Relaxed structures from a DFT study of the bcc W(110) / about 10 Å of melt-quenched TiN / bcc W(110) junction

They can include metastable forms and reference structures, such as a clean host or a free molecule. Learned potentials proposed many of the starting structures, and made any amorphous part.

The stack (N39Ti39W120), relaxed in r2SCAN under constraints:
198
Lattice="8.9633 0 0 -4.4816 9.507 0 0 0 44" pbc="T T F"
W 2.241 0 6.5
W 6.722 0 6.5
W 0 1.584 6.5
W 4.482 1.584 6.5
W 2.241 3.169 6.5
W 6.722 3.169 6.5
W 0 4.753 6.5
W 4.482 4.753 6.5
W -2.241 6.338 6.5
W 2.241 6.338 6.5
W 0 7.922 6.5
W 4.482 7.922 6.5
W 0 0 8.741
W 4.482 0 8.741
W 2.241 1.584 8.741
W 6.722 1.584 8.741
W 0 3.169 8.741
W 4.482 3.169 8.741
W -2.241 4.753 8.741
W 2.241 4.753 8.741
W 0 6.338 8.741
W 4.482 6.338 8.741
W -2.241 7.922 8.741
W 2.241 7.922 8.741
W 2.235 0.01 10.992
W 6.728 0.005 10.993
W 0.009 1.584 10.983
W 4.481 1.591 10.987
W 2.247 3.167 11
W 6.722 3.167 10.987
W 0.001 4.747 10.976
W 4.479 4.754 10.984
W -2.24 6.342 10.989
W 2.244 6.335 10.986
W -0.001 7.929 10.976
W 4.481 7.931 10.985
W 4.465 0.015 13.202
W 6.758 1.585 13.223
W 0.021 3.147 13.224
W 4.494 3.163 13.242
W -2.231 4.741 13.194
W 2.244 4.753 13.233
W 0.015 6.342 13.19
W 4.483 6.336 13.232
W -2.246 7.932 13.219
W 2.245 7.906 13.213
W 0.022 0.007 13.251
W 2.25 1.589 13.269
W 0.013 4.782 15.324
W 4.452 4.793 15.382
W -0.013 7.893 15.355
W 4.464 7.945 15.436
W 2.157 9.466 15.378
W 4.532 1.627 15.457
W 6.792 3.231 15.482
W -2.178 6.346 15.484
W 0.104 1.584 15.599
W 2.314 3.219 15.564
W 2.293 6.358 15.636
W -2.117 9.456 15.574
N 6.035 4.71 16.693
N 3.667 9.447 16.667
N -2.929 7.862 16.788
N 1.243 4.895 16.921
N 1.409 7.876 16.868
Ti 4.692 0.017 17.661
Ti 7.175 1.3 17.847
Ti 0.072 3.436 17.783
Ti 2.467 1.713 17.854
Ti 5.077 3.196 17.879
Ti 5.391 6.18 17.857
Ti -3.879 9.162 17.944
Ti 0.172 6.465 17.97
Ti 2.708 4.751 18.208
Ti 2.47 7.909 18.576
N 7.189 3.048 18.798
N -1.705 6.181 18.775
N 4.193 1.586 18.973
N 1.572 3.138 19.096
N 4.713 4.737 19.116
N 0.287 8.325 19.25
N 1.798 0.176 19.423
N 7.78 0.188 19.437
N 1.907 6.115 19.543
Ti -1.708 7.929 19.675
Ti -2.185 4.637 19.881
Ti 5.301 0.591 20.413
Ti 2.483 1.796 20.414
Ti -0.943 2.089 20.478
Ti 1.363 4.501 20.679
Ti -4.219 9.101 20.74
Ti 4.061 5.467 20.769
Ti 0.695 7.239 20.893
N -0.572 3.988 21.182
N 3.098 3.775 21.399
N -1.269 7.371 21.503
N 6.479 1.913 21.576
N 4.031 7.303 21.558
N 3.875 1.186 21.71
N 0.735 1.469 21.767
N 5.793 5.032 21.918
Ti 4.902 3.092 22.043
N 1.285 8.683 22.006
Ti -0.961 5.536 22.326
N 1.088 5.87 22.331
Ti -3.157 7.106 22.406
Ti -0.761 8.983 22.807
Ti 2.588 7.228 22.856
Ti 2.654 2.277 23.001
Ti -0.082 2.989 23.034
Ti 6.588 0.567 23.098
Ti 0.513 0.249 23.448
N 4.44 3.176 23.999
N -1.148 4.529 24.038
Ti 5.789 4.832 24.045
N 2.563 0.686 24.102
N 3.123 8.64 24.069
N 1.543 3.439 24.218
Ti 0.944 5.323 24.247
N -0.493 7.387 24.207
N -0.74 1.723 24.328
N 2.883 5.919 24.487
N -3.126 6.752 24.475
Ti 4.702 1.54 25.196
Ti -2.127 8.528 25.235
Ti 3.148 4.067 25.298
Ti 4.069 7.257 25.29
Ti 1.212 1.771 25.446
Ti 0.693 8.276 25.38
Ti -1.313 6.09 25.627
Ti 7.643 0.352 25.717
Ti -1.24 3.272 25.668
N -3.883 9.261 25.67
N 6.324 4.747 26.441
N 0.268 4.901 26.386
N 4.028 0.029 26.458
N 6.36 1.806 26.468
N 2.171 8.076 26.586
W 3.239 1.656 27.696
W 5.484 3.254 27.691
W 1.115 3.381 27.722
W 1.096 6.459 27.669
W 1.038 0.061 27.755
W 5.639 0.166 27.821
W 5.569 6.327 27.813
W -1.169 8.019 27.815
W 7.901 1.751 28.006
W -1.148 4.853 28.006
W 3.326 4.871 27.958
W 3.456 7.971 28.073
W 3.361 0.117 30.041
W 7.852 0.125 30.126
W 1.152 1.694 30.073
W 5.58 1.707 30.072
W -1.127 3.279 30.109
W 3.357 3.267 30.052
W 1.113 4.865 30.075
W 5.604 4.867 30.091
W 3.358 6.43 30.131
W -1.096 6.455 30.085
W -3.323 8.034 30.102
W 1.123 8.03 30.067
W 1.136 0.111 32.315
W 5.606 0.111 32.316
W 3.37 1.692 32.313
W 7.855 1.695 32.343
W 1.13 3.277 32.307
W 5.61 3.274 32.321
W 3.372 4.849 32.331
W -1.109 4.872 32.337
W 1.131 6.445 32.321
W 5.617 6.448 32.322
W -1.103 8.043 32.325
W 3.372 8.027 32.337
W 3.374 0.111 34.569
W 7.855 0.111 34.569
W 1.133 1.696 34.569
W 5.614 1.696 34.569
W -1.108 3.28 34.569
W 3.373 3.28 34.569
W 1.133 4.865 34.569
W 5.614 4.865 34.569
W -1.108 6.449 34.569
W 3.373 6.449 34.569
W -3.349 8.034 34.569
W 1.133 8.034 34.569
W 1.133 0.111 36.81
W 5.614 0.111 36.81
W 3.374 1.696 36.81
W 7.855 1.696 36.81
W 1.133 3.28 36.81
W 5.614 3.28 36.81
W -1.108 4.865 36.81
W 3.374 4.865 36.81
W 1.133 6.449 36.81
W 5.614 6.449 36.81
W -1.108 8.034 36.81
W 3.373 8.034 36.81

The stack (N39Ti39W120), relaxed in r2SCAN under constraints:
198
Lattice="8.9633 0 0 -4.4816 9.507 0 0 0 44" pbc="T T F"
W 2.241 0 6.5
W 6.722 0 6.5
W 0 1.584 6.5
W 4.482 1.584 6.5
W 2.241 3.169 6.5
W 6.722 3.169 6.5
W 0 4.753 6.5
W 4.482 4.753 6.5
W -2.241 6.338 6.5
W 2.241 6.338 6.5
W 0 7.922 6.5
W 4.482 7.922 6.5
W 0 0 8.741
W 4.482 0 8.741
W 2.241 1.584 8.741
W 6.722 1.584 8.741
W 0 3.169 8.741
W 4.482 3.169 8.741
W -2.241 4.753 8.741
W 2.241 4.753 8.741
W 0 6.338 8.741
W 4.482 6.338 8.741
W -2.241 7.922 8.741
W 2.241 7.922 8.741
W 6.723 0.006 10.986
W -0.001 1.589 10.981
W 4.481 1.582 10.987
W 2.243 3.176 10.98
W 6.721 3.171 10.988
W -0.006 4.756 10.989
W 4.483 4.754 10.983
W -2.236 6.333 10.985
W 2.231 6.347 10.981
W 0.001 7.92 10.998
W 4.475 7.922 10.986
W -2.244 9.502 10.977
W 8.938 0.005 13.221
W 2.232 1.596 13.19
W 6.711 1.557 13.238
W -0.032 3.169 13.24
W 4.497 3.173 13.206
W 6.704 4.75 13.248
W 2.221 4.764 13.207
W 4.473 6.352 13.198
W -2.249 7.906 13.213
W 0.009 9.49 13.216
W -0.026 6.321 13.267
W 2.219 7.912 13.26
W 2.307 0.037 15.349
W 2.249 3.207 15.344
W 4.511 7.991 15.412
W 0.014 1.587 15.485
W 4.389 1.624 15.479
W 6.69 3.087 15.545
W 4.351 4.768 15.452
W 2.273 6.415 15.493
W -0.154 7.778 15.499
W 6.512 0.016 15.595
W 0.04 4.715 15.569
W -2.412 6.21 15.565
N 0.794 0.082 16.683
N 0.849 3.095 16.815
N -1.633 4.586 16.835
N 0.695 6.238 16.839
N 2.987 7.95 16.822
N 7.434 1.575 16.855
N 3.867 3.28 16.885
Ti -2.62 8.249 17.711
Ti -0.435 9.29 17.68
Ti 2.602 2.134 17.907
Ti 5.57 4.33 17.875
Ti 8.209 0.025 17.965
Ti 5.765 1.593 18.034
Ti -0.924 6.034 18.042
Ti 4.26 6.772 18.057
Ti 1.525 7.561 18.108
Ti -0.37 3.03 18.383
N 3.911 1.208 19.086
N 6.532 3.06 19.109
N -0.575 7.741 19.147
N 5.824 5.855 19.166
N 1.973 9.463 19.174
N 2.708 6.441 19.347
N -4.014 8.526 19.303
N 1.45 2.347 19.489
N -0.194 4.738 19.49
Ti 0.653 0.742 20.434
Ti -2.061 4.63 20.378
Ti 3.938 5.27 20.366
Ti -2.451 7.522 20.368
Ti 3.061 8.241 20.385
Ti 0.214 9.293 20.406
Ti 6.844 1.7 20.568
Ti 0.296 6.427 20.582
Ti 0.91 3.671 20.847
Ti 3.15 1.992 21.078
N 5.15 1.553 21.419
N 2.803 4.135 21.522
N -1.487 9.233 21.522
N 7.962 0.327 21.558
N -1.462 6.299 21.741
N 1.413 7.719 21.688
N 7.347 3.258 21.826
N 1.191 1.922 22.036
Ti 2.47 5.982 22.515
Ti 5.266 2.934 22.825
Ti -0.419 7.88 22.793
Ti -0.558 1.865 22.869
Ti 5.629 6.492 22.885
Ti -1.044 4.68 22.993
Ti 2.11 0.343 23.139
Ti 2.647 8.74 23.057
N 3.413 1.957 23.266
Ti 1.943 3.34 23.461
N 3.748 7.205 23.685
N 6.206 4.942 23.964
N -2.308 7.973 24.133
N 8.597 0.432 24.234
N -0.176 3.363 24.248
N 2.048 5.237 24.271
N 1.104 8.616 24.298
N 5.907 2.022 24.406
Ti 4.751 8.284 25.023
Ti 3.945 1.864 25.19
Ti 1.984 7.028 25.386
Ti 6.663 0.542 25.52
Ti 0.478 1.866 25.463
N 2.185 2.958 25.542
Ti 6.552 3.53 25.512
Ti -2.154 6.317 25.508
Ti -0.526 8.54 25.457
Ti 3.492 4.621 25.577
Ti 0.596 4.666 25.599
N -0.129 6.554 25.592
N 2.857 0.471 26.42
N 3.318 8.341 26.449
N 5.26 5.073 26.507
N 7.821 1.992 26.565
W 2.191 2.108 27.614
W 4.358 6.766 27.569
W -0.152 6.702 27.727
W -2.39 8.462 27.713
W 8.737 0.325 27.763
W 4.379 0.451 27.896
W -0.175 3.445 27.866
W 4.375 3.656 27.893
W 2.078 5.206 27.926
W 6.44 1.984 28.016
W -2.287 5.126 27.993
W 1.944 8.318 27.954
W 2.047 0.411 30.024
W -2.419 6.771 30.038
W 4.31 8.325 30.039
W 6.561 0.404 30.127
W -0.15 1.988 30.085
W 4.267 1.993 30.115
W 2.066 3.568 30.075
W 6.558 3.585 30.145
W -0.144 5.175 30.119
W 4.322 5.183 30.102
W 2.077 6.747 30.086
W -0.207 8.335 30.087
W -0.165 0.404 32.318
W 4.302 0.407 32.316
W 2.061 1.992 32.321
W 6.551 1.996 32.338
W -0.17 3.578 32.329
W 4.306 3.584 32.331
W -2.412 5.182 32.333
W 2.075 5.16 32.333
W -0.175 6.751 32.314
W 4.311 6.755 32.312
W -2.421 8.34 32.315
W 2.064 8.326 32.333
W 2.068 0.411 34.57
W 6.55 0.411 34.57
W -0.173 1.996 34.57
W 4.309 1.996 34.57
W 2.068 3.58 34.57
W 6.55 3.58 34.57
W -0.173 5.165 34.57
W 4.309 5.165 34.57
W -2.413 6.749 34.57
W 2.068 6.749 34.57
W -0.173 8.334 34.57
W 4.309 8.334 34.57
W -0.173 0.411 36.81
W 4.309 0.411 36.81
W 2.068 1.996 36.81
W 6.55 1.996 36.81
W -0.173 3.58 36.81
W 4.309 3.58 36.81
W -2.413 5.165 36.81
W 2.068 5.165 36.81
W -0.173 6.749 36.81
W 4.309 6.749 36.81
W -2.413 8.334 36.81
W 2.068 8.334 36.81

The stack (N39Ti39W120), relaxed in r2SCAN under constraints:
198
Lattice="8.9633 0 0 -4.4816 9.507 0 0 0 44" pbc="T T F"
W 2.241 0 6.5
W 6.722 0 6.5
W 0 1.584 6.5
W 4.482 1.584 6.5
W 2.241 3.169 6.5
W 6.722 3.169 6.5
W 0 4.753 6.5
W 4.482 4.753 6.5
W -2.241 6.338 6.5
W 2.241 6.338 6.5
W 0 7.922 6.5
W 4.482 7.922 6.5
W 0 0 8.741
W 4.482 0 8.741
W 2.241 1.584 8.741
W 6.722 1.584 8.741
W 0 3.169 8.741
W 4.482 3.169 8.741
W -2.241 4.753 8.741
W 2.241 4.753 8.741
W 0 6.338 8.741
W 4.482 6.338 8.741
W -2.241 7.922 8.741
W 2.241 7.922 8.741
W -0.001 1.577 10.996
W 4.489 1.572 10.979
W 2.241 3.168 10.978
W 6.725 3.159 10.982
W -0.001 4.754 10.982
W 4.486 4.763 10.967
W -2.236 6.342 10.989
W 2.235 6.349 10.99
W 0.009 7.922 10.984
W 4.478 7.933 10.997
W -2.244 9.495 10.98
W 2.255 9.503 11.003
W 2.233 1.554 13.187
W -0.009 3.16 13.235
W 4.492 3.161 13.171
W -2.236 4.742 13.201
W 2.242 4.787 13.176
W 0.026 6.342 13.24
W 4.463 6.367 13.212
W -2.226 7.912 13.219
W 0.035 9.494 13.216
W 0.009 0.002 13.293
W 6.754 1.578 13.26
W 2.272 7.937 13.278
W 2.181 3.116 15.315
W 4.399 4.669 15.343
W 4.512 1.613 15.37
W 0.077 4.798 15.43
W -2.346 6.232 15.355
W 2.343 0.057 15.466
W 6.793 3.215 15.487
W 0.052 7.922 15.514
W 6.786 0.061 15.604
W 2.375 6.366 15.604
W 4.577 7.97 15.59
W -0.005 1.679 15.702
N 3.69 3.131 16.62
N -0.786 6.314 16.624
N 1.797 1.531 16.692
N 5.968 1.637 16.785
N 5.87 4.705 16.813
Ti -2.014 7.753 17.646
N 2.509 6.348 17.707
Ti 4.38 5.912 17.795
N 4.963 7.895 17.843
Ti 4.783 0.06 17.894
N -0.094 2.222 17.889
Ti 1.916 3.289 17.948
Ti -1.468 4.85 18.022
Ti 0.622 6.605 17.987
Ti 5.024 3.175 18.067
Ti 2.962 8.255 18.091
Ti 0.952 0.498 18.306
Ti 7.167 1.48 18.342
N 0.59 4.681 18.554
N -1.52 9.349 18.715
N 3.592 4.241 19.039
N 5.224 1.468 19.24
N -1.496 6.555 19.18
N 1.084 8.095 19.271
N 6.786 3.571 19.392
N 3.889 9.406 19.706
Ti -0.043 3.193 19.791
N 1.585 2.101 19.937
Ti 2.168 5.571 19.948
Ti 5.11 7.496 19.953
Ti 3.352 1.336 20.055
Ti -0.757 8.014 20.296
Ti 4.648 4.505 20.705
Ti -1.601 5.327 20.754
Ti 2.338 8.587 20.77
Ti 6.129 2.256 20.924
N 0.5 4.561 21.172
Ti 0.601 0.674 21.259
N 2.769 0.06 21.424
N 5.492 6.273 21.375
N 4.121 2.644 21.503
N 2.191 6.843 21.638
N 5.999 0.425 21.843
Ti 2.126 3.291 22.012
N 6.362 3.933 22.141
N -1.025 6.885 22.058
Ti -0.662 3.422 22.576
Ti 0.69 5.922 22.551
Ti 3.89 6.455 22.643
Ti 4.165 0.855 22.768
Ti -2.345 8.39 22.887
Ti -2.327 5.649 23.147
N 0.337 0.167 23.316
Ti 7.224 0.792 23.396
Ti 4.585 3.563 23.359
N 2.918 2.292 23.723
N 1.037 4.064 23.685
N 3.335 5.282 24.091
N 5.536 7.084 24.054
Ti 0.93 1.857 24.224
N -0.912 2.428 24.184
N -1.006 9.015 24.22
N 5.563 1.3 24.315
Ti -0.073 4.876 25.142
Ti 4.4 8.549 25.053
Ti 6.552 2.947 25.31
Ti 2.604 3.767 25.285
N -1.999 5.147 25.303
N 0.399 6.814 25.252
Ti 0.803 8.864 25.252
Ti 3.864 1.51 25.404
Ti 4.975 5.515 25.358
Ti 2.377 6.54 25.371
Ti -1.678 7.325 25.355
N 4.644 3.48 25.484
N 7.785 0.428 26.238
N 1.427 2.052 26.182
N -3.151 8.455 26.375
W 0.49 0.492 27.501
W 0.394 3.524 27.534
W -1.872 5.153 27.485
W 0.394 6.783 27.528
W 7.087 1.917 27.629
W 4.823 3.598 27.578
W 4.863 6.906 27.584
W 2.591 8.417 27.574
W 2.603 5.223 27.664
W 4.847 0.44 27.754
W 2.695 2.06 27.818
W -1.722 8.427 27.785
W 7.126 3.635 29.829
W 0.377 5.217 29.825
W 4.896 5.219 29.848
W -1.832 6.782 29.848
W 2.637 0.466 29.943
W 7.163 0.451 29.873
W 0.397 2.062 29.86
W 4.912 2.061 29.914
W 2.639 3.659 29.895
W 2.656 6.803 29.855
W 0.442 8.366 29.905
W 4.889 8.39 29.855
W 0.407 0.463 32.109
W 4.903 0.46 32.114
W 2.654 2.056 32.121
W 7.14 2.052 32.106
W 0.409 3.637 32.097
W 4.898 3.641 32.101
W -1.826 5.211 32.098
W 2.653 5.226 32.107
W 0.413 6.788 32.097
W 4.901 6.798 32.097
W -1.824 8.374 32.115
W 2.662 8.381 32.108
W 2.656 0.466 34.352
W 7.138 0.466 34.352
W 0.416 2.05 34.352
W 4.897 2.05 34.352
W 2.656 3.635 34.352
W 7.138 3.635 34.352
W 0.416 5.219 34.352
W 4.897 5.219 34.352
W -1.825 6.804 34.352
W 2.656 6.804 34.352
W 0.416 8.388 34.352
W 4.897 8.388 34.352
W 0.416 0.466 36.593
W 4.897 0.466 36.593
W 2.656 2.05 36.593
W 7.138 2.05 36.593
W 0.416 3.635 36.593
W 4.897 3.635 36.593
W -1.825 5.219 36.593
W 2.656 5.219 36.593
W 0.416 6.804 36.593
W 4.897 6.804 36.593
W -1.825 8.388 36.593
W 2.656 8.388 36.593

One of the parted halves (N30Ti30W60), relaxed in r2SCAN with the first 24 atoms held:
120
Lattice="8.9633 0 0 -4.4816 9.507 0 0 0 44" pbc="T T F"
W 2.241 0 6.5
W 6.722 0 6.5
W 0 1.584 6.5
W 4.482 1.584 6.5
W 2.241 3.169 6.5
W 6.722 3.169 6.5
W 0 4.753 6.5
W 4.482 4.753 6.5
W -2.241 6.338 6.5
W 2.241 6.338 6.5
W 0 7.922 6.5
W 4.482 7.922 6.5
W 0 0 8.741
W 4.482 0 8.741
W 2.241 1.584 8.741
W 6.722 1.584 8.741
W 0 3.169 8.741
W 4.482 3.169 8.741
W -2.241 4.753 8.741
W 2.241 4.753 8.741
W 0 6.338 8.741
W 4.482 6.338 8.741
W -2.241 7.922 8.741
W 2.241 7.922 8.741
W 6.719 0.004 10.982
W -0.001 1.59 10.981
W 4.481 1.58 10.993
W 2.244 3.178 10.977
W 6.72 3.17 10.99
W -0.006 4.756 10.991
W 4.484 4.751 10.986
W -2.234 6.332 10.983
W 2.231 6.347 10.981
W 0 7.92 11.001
W 4.477 7.92 10.982
W -2.241 9.502 10.977
W 8.933 0.01 13.197
W 2.235 1.597 13.191
W -0.028 3.176 13.229
W 4.493 3.162 13.214
W 2.217 4.761 13.206
W 4.478 6.346 13.185
W -2.241 7.901 13.216
W 0.017 9.5 13.234
W 6.707 1.557 13.253
W 6.707 4.749 13.254
W -0.027 6.33 13.269
W 2.218 7.919 13.256
W 2.299 0.043 15.317
W 2.245 3.194 15.347
W 4.345 4.767 15.427
W 4.49 7.975 15.368
W 0.004 1.563 15.459
W 6.673 3.061 15.534
W 2.285 6.427 15.473
W -0.161 7.793 15.537
W 4.373 1.617 15.557
W 0.049 4.714 15.556
W -2.417 6.178 15.598
W 2.023 9.489 15.643
N 0.728 0.04 16.613
N 7.422 1.536 16.839
N 0.877 3.076 16.805
N 0.737 6.264 16.805
N 3.031 7.946 16.829
N 3.753 3.373 16.926
N -1.652 4.612 16.85
Ti -2.718 8.2 17.563
Ti 5.461 4.148 17.829
Ti -0.568 9.253 17.847
Ti -0.802 6.063 18.018
Ti 5.834 1.372 18.124
Ti 2.623 2.288 18.084
Ti -0.654 3.143 18.073
Ti 4.183 6.661 18.131
Ti 1.556 7.652 18.119
Ti 8.411 0.189 18.163
N 6.49 2.943 19.105
N 3.873 1.199 19.218
N -0.207 7.679 19.233
N 0.191 1.718 19.303
N -0.104 4.667 19.339
N 2.57 6.381 19.347
N 4.997 8.247 19.257
N 2.193 9.429 19.294
N 5.312 5.408 19.376
Ti -2.122 7.447 20.132
Ti -2.056 4.565 20.322
Ti 3.657 5.027 20.409
Ti 0.666 6.247 20.442
Ti 3.23 8.107 20.434
Ti 1.054 0.369 20.51
Ti 0.662 3.251 20.522
Ti 0.468 9.236 20.512
Ti 7.13 1.592 20.578
Ti 3.471 1.925 21.046
N -1.486 9.102 21.429
N 8.315 0.192 21.582
N 5.389 1.485 21.573
N -1.382 6.167 21.586
N -1.186 3.159 21.696
N 1.571 1.909 21.892
N 1.442 7.723 21.893
N 3.744 4.012 22.191
Ti 5.546 3.277 22.474
Ti 2.649 6.154 22.598
Ti -0.693 7.662 22.607
Ti 5.793 6.197 22.895
Ti -0.118 1.781 22.951
Ti -0.749 4.552 22.981
Ti 3.075 8.699 23.052
Ti 2.16 0.321 23.248
Ti 2.284 3.128 23.344
N 6.388 4.625 23.683
N 3.989 7.001 23.774
N 0.433 3.403 23.921
N -2.212 7.79 23.871
N 3.153 1.655 24.02
N 0.183 0.203 24.141
Ti 5.144 8.069 24.819

One of the parted halves (N30Ti30W60, net moment 1 μB), relaxed in r2SCAN with the first 24 atoms held:
120
Lattice="8.9633 0 0 -4.4816 9.507 0 0 0 44" pbc="T T F"
W 2.241 0 6.5
W 6.722 0 6.5
W 0 1.584 6.5
W 4.482 1.584 6.5
W 2.241 3.169 6.5
W 6.722 3.169 6.5
W 0 4.753 6.5
W 4.482 4.753 6.5
W -2.241 6.338 6.5
W 2.241 6.338 6.5
W 0 7.922 6.5
W 4.482 7.922 6.5
W 0 0 8.741
W 4.482 0 8.741
W 2.241 1.584 8.741
W 6.722 1.584 8.741
W 0 3.169 8.741
W 4.482 3.169 8.741
W -2.241 4.753 8.741
W 2.241 4.753 8.741
W 0 6.338 8.741
W 4.482 6.338 8.741
W -2.241 7.922 8.741
W 2.241 7.922 8.741
W 6.72 0.004 10.983
W -0.001 1.59 10.981
W 4.482 1.58 10.993
W 2.245 3.178 10.977
W 6.72 3.17 10.99
W -0.005 4.756 10.991
W 4.484 4.751 10.986
W -2.234 6.332 10.983
W 2.232 6.348 10.982
W 0.001 7.92 11.001
W 4.477 7.92 10.982
W -2.241 9.502 10.977
W 8.933 0.01 13.197
W 2.236 1.598 13.19
W -0.027 3.177 13.229
W 4.493 3.163 13.214
W 2.217 4.761 13.206
W 4.479 6.347 13.186
W -2.241 7.901 13.216
W 0.018 9.5 13.234
W 6.708 1.558 13.253
W 6.707 4.749 13.254
W -0.027 6.331 13.269
W 2.219 7.919 13.256
W 2.299 0.044 15.316
W 2.246 3.194 15.348
W 4.346 4.767 15.427
W 4.491 7.976 15.369
W 0.005 1.563 15.459
W 6.673 3.062 15.535
W 2.286 6.427 15.474
W -0.16 7.793 15.536
W 4.374 1.617 15.556
W 0.049 4.715 15.556
W -2.416 6.179 15.598
W 2.024 9.49 15.643
N 0.729 0.041 16.613
N 7.424 1.538 16.839
N 0.878 3.076 16.806
N 0.737 6.264 16.806
N 3.033 7.946 16.83
N 3.756 3.373 16.928
N -1.651 4.613 16.85
Ti -2.714 8.204 17.563
Ti 5.464 4.152 17.83
Ti -0.563 9.254 17.842
Ti -0.803 6.064 18.018
Ti 5.835 1.374 18.124
Ti 2.627 2.284 18.083
Ti -0.652 3.143 18.074
Ti 4.187 6.664 18.13
Ti 1.557 7.653 18.118
Ti 8.411 0.189 18.164
N 6.49 2.945 19.107
N 3.88 1.199 19.217
N -0.21 7.681 19.231
N 0.189 1.718 19.306
N -0.102 4.667 19.34
N 4.997 8.252 19.255
N 2.194 9.429 19.296
N 5.328 5.421 19.376
N 2.573 6.383 19.351
Ti -2.136 7.438 20.129
Ti -2.051 4.565 20.322
Ti 3.668 5.028 20.412
Ti 0.664 6.25 20.439
Ti 3.231 8.108 20.434
Ti 1.051 0.369 20.514
Ti 0.663 3.252 20.525
Ti 0.464 9.238 20.507
Ti 7.128 1.594 20.576
Ti 3.469 1.921 21.048
N -1.487 9.111 21.428
N 8.312 0.192 21.583
N 5.391 1.483 21.572
N -1.372 6.169 21.588
N -1.182 3.161 21.697
N 1.569 1.912 21.897
N 1.446 7.719 21.9
N 3.744 3.975 22.165
Ti 5.553 3.275 22.467
Ti 2.651 6.12 22.603
Ti -0.688 7.668 22.607
Ti 5.796 6.204 22.886
Ti -0.12 1.785 22.957
Ti -0.747 4.553 22.988
Ti 3.061 8.708 23.05
Ti 2.159 0.324 23.252
Ti 2.281 3.134 23.356
N 6.383 4.629 23.675
N 3.987 7.008 23.762
N 0.419 3.393 23.931
N -2.209 7.793 23.87
N 3.138 1.658 24.039
N 0.183 0.201 24.14
Ti 5.142 8.068 24.814

One of the parted halves (N9Ti9W60), relaxed in r2SCAN with the first 24 atoms held:
78
Lattice="8.9633 0 0 -4.4816 9.507 0 0 0 44" pbc="T T F"
W 2.068 0.411 34.57
W 6.55 0.411 34.57
W -0.173 1.996 34.57
W 4.309 1.996 34.57
W 2.068 3.58 34.57
W 6.55 3.58 34.57
W -0.173 5.165 34.57
W 4.309 5.165 34.57
W -2.413 6.749 34.57
W 2.068 6.749 34.57
W -0.173 8.334 34.57
W 4.309 8.334 34.57
W -0.173 0.411 36.81
W 4.309 0.411 36.81
W 2.068 1.996 36.81
W 6.55 1.996 36.81
W -0.173 3.58 36.81
W 4.309 3.58 36.81
W -2.413 5.165 36.81
W 2.068 5.165 36.81
W -0.173 6.749 36.81
W 4.309 6.749 36.81
W -2.413 8.334 36.81
W 2.068 8.334 36.81
N 2.241 5.745 24.41
N 1.138 8.766 24.58
N 5.571 2.18 24.736
N 2.226 3.089 25.007
Ti 0.794 4.734 25.313
Ti 3.444 4.715 25.4
Ti 1.924 7.226 25.482
Ti -0.474 8.589 25.525
Ti 6.471 0.602 25.578
Ti 3.858 2.033 25.582
N -0.153 6.588 25.614
Ti 0.988 1.759 25.676
Ti -2.07 6.253 25.701
Ti 6.526 3.42 25.753
N 2.708 0.499 26.349
N 5.25 5.112 26.31
N 8.011 1.983 26.374
N 3.337 8.408 26.442
W 4.313 6.811 27.601
W -2.398 8.393 27.698
W 8.687 0.324 27.76
W -0.109 3.452 27.783
W 4.315 3.66 27.845
W 2.066 5.148 27.84
W -0.133 6.712 27.752
W 4.351 0.446 27.887
W 2.128 1.944 27.936
W 6.499 1.996 27.977
W -2.33 5.137 27.975
W 1.947 8.328 28.001
W -2.417 6.763 30.047
W 4.315 8.318 30.036
W 2.046 0.397 30.07
W 6.559 0.413 30.125
W -0.159 1.997 30.092
W 4.306 1.998 30.122
W 2.079 3.597 30.109
W 6.562 3.582 30.12
W -0.15 5.164 30.091
W 4.319 5.18 30.073
W 2.082 6.734 30.077
W -0.213 8.326 30.095
W -0.166 0.406 32.316
W 4.301 0.405 32.322
W 2.068 1.994 32.324
W 6.552 1.994 32.34
W -0.173 3.579 32.324
W 4.315 3.585 32.327
W -2.41 5.173 32.327
W 2.075 5.16 32.333
W -0.171 6.746 32.309
W 4.312 6.752 32.308
W -2.424 8.331 32.329
W 2.068 8.326 32.324
